Relaxed structures: R-3m KLaS2(0001) on R-3m YOF(0001)

6 cells of KLaS2(0001) on 8 of YOF(0001), with [1-100] along [1-210]; the film is strained by +2.3% and +2.3% in the plane and −1.9% along its normal. The learned potential PET-MAD placed the film on the substrate, for up to three pairs of terminations. DFT then relaxed up to 6 Å on each side of the interface, with the rest of the substrate held and the rest of the film rigid, and the same atoms of each slab alone.

The interface (48 F, 18 K, 18 La, 48 O, 36 S and 48 Y atoms), relaxed in r2SCAN+rVV10:
216
Lattice="7.5721 0 0 0 13.1152 0 0 0 53.76" pbc="T T F"
F 1.896 1.097 6.562
F 5.682 1.097 6.562
F 0.003 4.375 6.562
F 3.789 4.375 6.562
F 1.896 7.654 6.562
F 5.682 7.654 6.562
F 0.003 10.933 6.562
F 3.789 10.933 6.562
Y 0 2.186 7.625
Y 3.786 2.186 7.625
Y 1.893 5.464 7.625
Y 5.679 5.464 7.625
Y 0 8.743 7.625
Y 3.786 8.743 7.625
Y 1.893 12.022 7.625
Y 5.679 12.022 7.625
O 0.001 0 8.195
O 3.788 0 8.195
O 1.894 3.279 8.195
O 5.681 3.279 8.195
O 0.001 6.558 8.195
O 3.788 6.558 8.195
O 1.894 9.836 8.195
O 5.681 9.836 8.195
O 0.001 2.186 9.88
O 3.787 2.186 9.88
O 1.894 5.465 9.88
O 5.68 5.465 9.88
O 0.001 8.744 9.88
O 3.787 8.744 9.88
O 1.894 12.023 9.88
O 5.68 12.023 9.88
Y 3.785 0 10.443
Y 7.571 0 10.443
Y 1.892 3.279 10.443
Y 5.678 3.279 10.443
Y 3.785 6.558 10.443
Y 7.571 6.558 10.443
Y 1.892 9.837 10.443
Y 5.678 9.837 10.443
F 1.893 1.093 11.502
F 5.679 1.093 11.502
F 0 4.372 11.502
F 3.786 4.372 11.502
F 1.893 7.65 11.502
F 5.679 7.65 11.502
F 0 10.929 11.502
F 3.786 10.929 11.502
F 0 0 12.859
F 3.786 0 12.859
F 1.893 3.279 12.859
F 5.679 3.279 12.859
F 0 6.558 12.859
F 3.786 6.558 12.859
F 1.893 9.836 12.859
F 5.679 9.836 12.859
Y 1.893 1.093 13.905
Y 5.679 1.093 13.905
Y 0 4.372 13.905
Y 3.786 4.372 13.905
Y 1.893 7.65 13.905
Y 5.679 7.65 13.905
Y 0 10.929 13.905
Y 3.786 10.929 13.905
O 0 2.186 14.461
O 3.786 2.186 14.461
O 1.893 5.465 14.461
O 5.679 5.465 14.461
O 0 8.743 14.461
O 3.786 8.743 14.461
O 1.893 12.022 14.461
O 5.679 12.022 14.461
O 1.893 1.093 16.178
O 5.679 1.093 16.178
O 0 4.372 16.178
O 3.786 4.372 16.178
O 1.893 7.65 16.178
O 5.679 7.65 16.178
O 0 10.929 16.178
O 3.786 10.929 16.178
Y 0 2.186 16.733
Y 3.786 2.186 16.733
Y 1.893 5.465 16.733
Y 5.679 5.465 16.733
Y 0 8.743 16.733
Y 3.786 8.743 16.733
Y 1.893 12.022 16.733
Y 5.679 12.022 16.733
F 0 0 17.78
F 3.786 0 17.78
F 1.893 3.279 17.78
F 5.679 3.279 17.78
F 0 6.558 17.78
F 3.786 6.558 17.78
F 1.893 9.836 17.78
F 5.679 9.836 17.78
F 0.001 2.191 19.139
F 3.783 2.187 19.146
F 1.889 5.467 19.146
F 5.684 5.466 19.15
F 0.002 8.741 19.145
F 1.888 12.02 19.142
F 5.683 12.019 19.145
F 3.784 8.738 19.152
Y 3.78 0.01 20.184
Y 1.886 3.274 20.195
Y 5.686 3.287 20.19
Y 0.003 6.548 20.208
Y 3.784 6.568 20.2
Y 1.887 9.827 20.201
Y 5.684 9.838 20.198
Y 0.003 13.102 20.192
O 5.689 1.098 20.739
O 3.781 4.379 20.744
O 3.781 10.936 20.741
O 1.88 1.089 20.757
O 0.006 4.365 20.774
O 1.884 7.644 20.775
O 5.69 7.654 20.762
O 0.004 10.918 20.768
O 3.787 0.022 22.419
O 1.902 3.265 22.447
O 5.672 3.288 22.434
O 3.793 6.574 22.444
O 1.902 9.826 22.45
O 5.669 9.848 22.444
O 7.565 13.094 22.442
O 7.567 6.537 22.467
Y 1.877 1.083 23.022
Y 5.693 1.096 22.977
Y 0.009 4.354 23.045
Y 3.778 4.373 22.976
Y 1.883 7.644 23.04
Y 5.691 7.658 23.011
Y 0.006 10.92 23.039
Y 3.777 10.954 22.974
F 7.554 2.174 24.009
F 1.944 5.456 24.046
F 7.554 8.75 24.024
F 1.928 12.03 24.028
F 3.817 2.16 24.108
F 5.625 5.454 24.102
F 3.815 8.758 24.117
F 5.616 12.037 24.084
K 4.406 0.997 26.564
K 4.422 5.406 26.575
K 4.453 9.762 26.58
S 5.692 3.199 28.219
S 5.702 7.575 28.223
S 5.703 11.947 28.25
S 1.99 1.014 28.318
S 1.989 5.39 28.33
S 1.998 9.76 28.317
La 7.033 1.017 29.71
La 7.035 5.384 29.71
La 7.04 9.762 29.716
La 3.193 3.202 29.82
La 3.193 7.574 29.824
La 3.196 11.945 29.827
S 0.658 3.201 31.247
S 0.659 7.573 31.248
S 4.516 1.019 31.264
S 4.519 5.387 31.261
S 4.519 9.757 31.264
S 0.661 11.946 31.25
K 1.957 1.016 33.325
K 5.743 3.202 33.325
K 1.957 5.387 33.325
K 5.743 7.573 33.325
K 1.957 9.759 33.325
K 5.743 11.945 33.325
S 7.005 1.016 35.393
S 3.219 3.202 35.393
S 7.005 5.388 35.393
S 3.219 7.574 35.393
S 7.005 9.759 35.393
S 3.219 11.945 35.393
La 4.482 1.015 36.885
La 0.696 3.201 36.885
La 4.482 5.387 36.885
La 0.696 7.573 36.885
La 4.482 9.759 36.885
La 0.696 11.945 36.885
S 1.958 1.015 38.379
S 5.744 3.201 38.379
S 1.958 5.387 38.379
S 5.744 7.573 38.379
S 1.958 9.759 38.379
S 5.744 11.945 38.379
K 7.005 1.016 40.446
K 3.219 3.202 40.446
K 7.005 5.387 40.446
K 3.219 7.573 40.446
K 7.005 9.759 40.446
K 3.219 11.945 40.446
S 4.446 1.017 42.47
S 0.732 3.201 42.479
S 4.446 5.388 42.47
S 0.732 7.573 42.479
S 4.446 9.76 42.47
S 0.732 11.945 42.479
La 5.769 3.2 43.914
La 5.769 7.572 43.914
La 5.769 11.944 43.914
La 1.932 1.011 44.023
La 1.932 5.383 44.023
La 1.932 9.755 44.023
S 6.972 1.016 45.415
S 6.972 5.388 45.415
S 6.972 9.76 45.415
S 3.272 3.2 45.502
S 3.272 7.572 45.502
S 3.272 11.944 45.502
K 4.524 1.012 47.201
K 4.524 5.384 47.201
K 4.524 9.755 47.201

The strained slab of R-3m KLaS2(0001) alone (18 K, 18 La and 36 S atoms), relaxed in r2SCAN+rVV10:
72
Lattice="7.5721 0 0 0 13.1152 0 0 0 34.56" pbc="T T F"
K 4.439 1.017 6.97
K 4.445 5.386 6.966
K 4.436 9.764 6.969
S 5.699 3.203 8.664
S 1.999 5.39 8.747
S 5.697 7.575 8.662
S 5.696 11.948 8.666
S 1.996 1.018 8.75
S 1.997 9.762 8.751
La 7.039 1.015 10.139
La 7.039 5.386 10.137
La 7.037 9.758 10.14
La 3.198 3.203 10.254
La 3.199 7.574 10.254
La 3.2 11.947 10.259
S 4.52 1.017 11.694
S 0.664 3.201 11.682
S 4.52 5.388 11.691
S 0.664 7.57 11.683
S 4.52 9.757 11.694
S 0.664 11.943 11.684
K 1.959 1.014 13.718
K 5.745 3.2 13.718
K 1.959 5.386 13.718
K 5.745 7.571 13.718
K 1.959 9.757 13.718
K 5.745 11.943 13.718
S 7.007 1.014 15.786
S 3.221 3.2 15.786
S 7.007 5.386 15.786
S 3.221 7.572 15.786
S 7.007 9.758 15.786
S 3.221 11.943 15.786
La 4.484 1.013 17.278
La 0.698 3.199 17.278
La 4.484 5.385 17.278
La 0.698 7.571 17.278
La 4.484 9.757 17.278
La 0.698 11.943 17.278
S 1.96 1.013 18.772
S 5.746 3.199 18.772
S 1.96 5.385 18.772
S 5.746 7.571 18.772
S 1.96 9.757 18.772
S 5.746 11.943 18.772
K 7.007 1.014 20.839
K 3.221 3.2 20.839
K 7.007 5.386 20.839
K 3.221 7.571 20.839
K 7.007 9.757 20.839
K 3.221 11.943 20.839
S 4.449 1.015 22.863
S 0.734 3.2 22.872
S 4.449 5.386 22.863
S 0.734 7.571 22.872
S 4.449 9.758 22.863
S 0.734 11.943 22.872
La 5.772 3.198 24.307
La 5.772 7.57 24.307
La 5.772 11.942 24.307
La 1.934 1.009 24.416
La 1.934 5.381 24.416
La 1.934 9.753 24.416
S 6.974 1.015 25.808
S 6.974 5.386 25.808
S 6.974 9.758 25.808
S 3.274 3.199 25.895
S 3.274 7.57 25.895
S 3.274 11.942 25.895
K 4.527 1.01 27.594
K 4.527 5.382 27.594
K 4.527 9.754 27.594
